Relaxed structures from a DFT study of the etch step (*O)Si(CH3)3 + HF(g) → *OH + SiF(CH3)3(g) (HF breaking the last Si-O back bond) on α-cristobalite SiO2(101) with 2.4 OSiMe3 and 2.4 OH per nm²

They can include metastable forms and reference structures, such as a clean host or a free molecule. Learned potentials proposed many of the starting structures, and made any amorphous part.

A slab (C9H40O64Si35), relaxed in r2SCAN+rVV10 with the first 40 atoms held:
148
Lattice="12.8567 0 0 -2.0524 12.6918 0 0 0 27.5" pbc="T T F"
H 7.08 2.814 6
H 3.353 5.987 6
H -0.375 9.16 6
H 8.755 12.333 6
H 1.73 0.184 6.474
H 10.859 3.357 6.474
H 7.132 6.53 6.474
H 3.405 9.703 6.474
O 5.86 1.102 7.332
O 2.133 4.275 7.332
O 11.262 7.448 7.332
O 7.535 10.621 7.332
Si 6.589 2.542 7.355
Si 2.862 5.715 7.355
Si -0.866 8.888 7.355
Si 8.264 12.061 7.355
Si 2.254 0.295 7.843
O 9.267 0.518 7.773
Si 11.383 3.467 7.843
O 5.539 3.691 7.773
Si 7.656 6.64 7.843
O 1.812 6.864 7.773
Si 3.929 9.813 7.843
O 10.941 10.037 7.773
O 0 2.816 7.898
O 9.129 5.989 7.898
O 5.402 9.162 7.898
O 1.675 12.335 7.898
Si 5.232 0.017 8.345
O 2.383 1.84 8.29
Si 1.505 3.19 8.345
O 11.512 5.013 8.29
Si 10.634 6.363 8.345
O 7.785 8.186 8.29
Si 6.907 9.536 8.345
O 4.058 11.358 8.29
O 7.806 2.577 8.414
O 4.078 5.75 8.414
O 0.351 8.923 8.414
O 9.481 12.096 8.414
Si 9.103 1.721 8.839
Si 1.65 8.069 8.846
O 10.409 2.672 8.865
Si 5.378 4.892 8.853
O 6.681 5.847 8.865
O 2.955 9.019 8.865
Si 10.776 11.238 8.852
O -0.773 12.189 8.865
O 5.303 0.619 9.84
O 1.514 3.804 9.846
O 10.677 6.988 9.831
O 6.93 10.168 9.83
O 8.872 1.132 10.319
O 1.449 7.503 10.344
O 10.547 10.67 10.346
O 5.187 4.322 10.353
O 9.303 5.256 11.243
Si 4.683 0.334 11.299
O 0.183 2.067 11.294
Si 0.942 3.496 11.324
Si 10.052 6.69 11.284
O 5.563 8.446 11.262
Si 6.332 9.873 11.295
O 1.835 11.617 11.262
O 3.656 1.531 11.634
O 9.009 7.861 11.654
O 5.294 11.038 11.706
Si 9.458 1.291 11.812
O -0.104 4.647 11.77
O 10.917 0.614 11.902
Si 5.729 4.47 11.872
Si 1.994 7.664 11.856
O -0.266 10.15 11.925
Si -1.744 10.789 11.858
O 7.204 3.828 12.016
O 3.465 7.019 11.997
O 9.614 2.843 12.241
Si 8.737 4.202 12.34
O 5.84 6.022 12.316
O 2.11 9.206 12.328
Si 1.239 10.569 12.348
O -1.627 12.331 12.341
O 5.833 0.324 12.437
Si 12.421 1.005 12.354
O 2.137 3.506 12.411
O 11.228 6.681 12.393
Si 4.994 7.394 12.357
O 7.524 9.88 12.382
O 8.442 0.536 12.806
Si 3.46 2.651 12.784
O 4.721 3.665 12.842
Si -0.294 5.866 12.816
O 0.978 6.861 12.818
Si 8.829 9.012 12.784
O 10.129 9.966 12.84
Si 5.132 12.208 12.817
O 8.818 4.83 13.836
O 1.328 11.178 13.846
O 12.484 1.594 13.864
O 5.193 8.001 13.857
H 12.227 2.508 14.019
H 4.854 8.885 14.035
H 1.137 12.113 13.978
H 9.675 5.134 14.149
O 3.278 1.882 14.181
O -0.505 5.295 14.314
O 8.638 8.359 14.257
O 5.044 11.564 14.289
H 7.819 7.872 14.395
H 8.096 12.075 14.71
H -0.512 8.392 14.866
H 10.74 7.801 15.299
H 7.857 10.435 15.325
H 8.056 1.608 15.438
H 2 6.733 15.462
C 7.663 11.49 15.525
C -1.068 7.806 15.603
Si 5.851 11.847 15.727
Si 3.301 2.07 15.831
H 1.144 3.261 15.801
H 4.144 4.398 15.781
Si -0.36 6.099 15.784
H 5.476 3.253 15.864
H 4.727 0.05 15.966
C 7.676 0.94 16.215
H 0.92 1.571 16.232
C 4.471 3.46 16.237
C 1.439 6.22 16.246
H 6.632 1.195 16.401
C 1.564 2.439 16.384
H 1.902 5.248 16.414
H 8.2 11.756 16.44
C 3.868 0.435 16.521
H 1.025 12.375 16.457
H -1.002 8.341 16.555
H 10.468 5.036 16.731
H 5.224 9.645 16.654
H 11.899 4.047 17.037
C 11.528 5.073 16.996
C 5.068 10.686 16.951
H 3.992 10.855 17.026
H 8.236 1.153 17.131
H 1.55 6.802 17.165
H 4.538 3.621 17.316
H 1.527 2.72 17.44
H 4.157 0.522 17.571
H 5.499 10.809 17.947
H 11.597 5.493 18.002

A slab (C9H40O64Si35), relaxed in r2SCAN+rVV10 with the first 40 atoms held:
148
Lattice="12.8567 0 0 -2.0524 12.6918 0 0 0 27.5" pbc="T T F"
H 7.08 2.814 6
H 3.353 5.987 6
H -0.375 9.16 6
H 8.755 12.333 6
H 1.73 0.184 6.474
H 10.859 3.357 6.474
H 7.132 6.53 6.474
H 3.405 9.703 6.474
O 5.86 1.102 7.332
O 2.133 4.275 7.332
O 11.262 7.448 7.332
O 7.535 10.621 7.332
Si 6.589 2.542 7.355
Si 2.862 5.715 7.355
Si -0.866 8.888 7.355
Si 8.264 12.061 7.355
Si 2.254 0.295 7.843
O 9.267 0.518 7.773
Si 11.383 3.467 7.843
O 5.539 3.691 7.773
Si 7.656 6.64 7.843
O 1.812 6.864 7.773
Si 3.929 9.813 7.843
O 10.941 10.037 7.773
O 0 2.816 7.898
O 9.129 5.989 7.898
O 5.402 9.162 7.898
O 1.675 12.335 7.898
Si 5.232 0.017 8.345
O 2.383 1.84 8.29
Si 1.505 3.19 8.345
O 11.512 5.013 8.29
Si 10.634 6.363 8.345
O 7.785 8.186 8.29
Si 6.907 9.536 8.345
O 4.058 11.358 8.29
O 7.806 2.577 8.414
O 4.078 5.75 8.414
O 0.351 8.923 8.414
O 9.481 12.096 8.414
Si 9.104 1.723 8.841
Si 5.375 4.891 8.846
O 10.41 2.673 8.866
O 6.681 5.843 8.866
Si 1.653 8.068 8.851
O 2.954 9.023 8.863
Si 10.775 11.237 8.856
O -0.774 12.188 8.866
O 5.294 0.627 9.836
O 1.512 3.803 9.845
O 10.707 6.985 9.828
O 6.914 10.168 9.833
O 8.876 1.169 10.336
O 5.158 4.289 10.326
O 1.486 7.498 10.351
O 10.535 10.679 10.354
O 9.287 5.277 11.226
Si 4.661 0.352 11.29
O 0.19 2.076 11.318
Si 0.942 3.51 11.326
Si 10.072 6.694 11.274
O 5.572 8.459 11.294
Si 6.318 9.895 11.307
O 1.803 11.641 11.26
O 3.638 1.556 11.621
O 9.023 7.871 11.606
O 5.298 11.073 11.719
Si 9.444 1.319 11.837
Si 5.723 4.459 11.83
O -0.108 4.662 11.761
O 10.905 0.652 11.932
O 7.199 3.805 11.946
Si 2.005 7.685 11.875
O -0.29 10.163 11.943
Si 11.086 10.792 11.874
O 3.474 7.05 12.077
O 5.862 6.015 12.226
O 9.592 2.869 12.307
Si 8.714 4.225 12.306
O 2.089 9.234 12.317
O 5.812 0.352 12.424
Si 12.415 1.024 12.379
O 2.139 3.538 12.412
O 11.228 6.69 12.4
Si 5.02 7.39 12.384
O 7.526 9.905 12.384
Si 1.218 10.591 12.352
O -1.664 12.332 12.368
O 8.421 0.567 12.822
Si 3.459 2.673 12.775
O 4.731 3.674 12.834
Si -0.29 5.874 12.818
O 0.972 6.88 12.817
Si 8.806 8.994 12.751
Si 5.106 12.239 12.83
O 10.102 9.954 12.852
O 8.826 4.986 13.754
O 1.302 11.214 13.844
O 12.483 1.62 13.887
O 5.176 7.964 13.891
H 12.325 2.559 14.025
H 1.136 12.155 13.961
O 8.454 8.224 14.149
O 3.278 1.907 14.175
H 8.66 7.28 14.159
H 6.074 8.137 14.197
O -0.452 5.287 14.314
O 4.983 11.653 14.314
H 8.93 4.43 14.53
H 8.051 11.822 14.695
H -0.567 8.377 14.815
H 10.709 7.784 15.323
H 7.675 10.222 15.349
H 8.326 1.525 15.505
H 2.003 6.749 15.49
C 7.582 11.294 15.53
C -1.088 7.801 15.585
Si 5.808 11.811 15.747
Si 3.327 2.111 15.822
H 1.164 3.287 15.827
H 5.473 3.337 15.783
H 4.119 4.46 15.765
Si -0.357 6.101 15.775
H 4.806 0.14 15.945
H 0.954 1.591 16.244
C 4.48 3.524 16.199
C 7.811 0.917 16.255
C 1.428 6.257 16.278
H 6.79 1.29 16.353
C 1.593 2.462 16.399
H 8.157 11.524 16.431
C 3.945 0.5 16.513
H 1.895 5.295 16.488
H -0.99 8.357 16.522
H 1.126 12.415 16.461
H 4.918 9.684 16.592
H 10.46 5.067 16.713
H 11.874 4.042 17.004
C 11.52 5.075 16.981
C 4.938 10.711 16.965
H 3.905 11.024 17.123
H 8.316 1.07 17.212
H 1.513 6.871 17.178
H 4.587 3.675 17.276
H 1.563 2.732 17.458
H 4.246 0.599 17.559
H 5.445 10.71 17.934
H 11.596 5.476 17.995
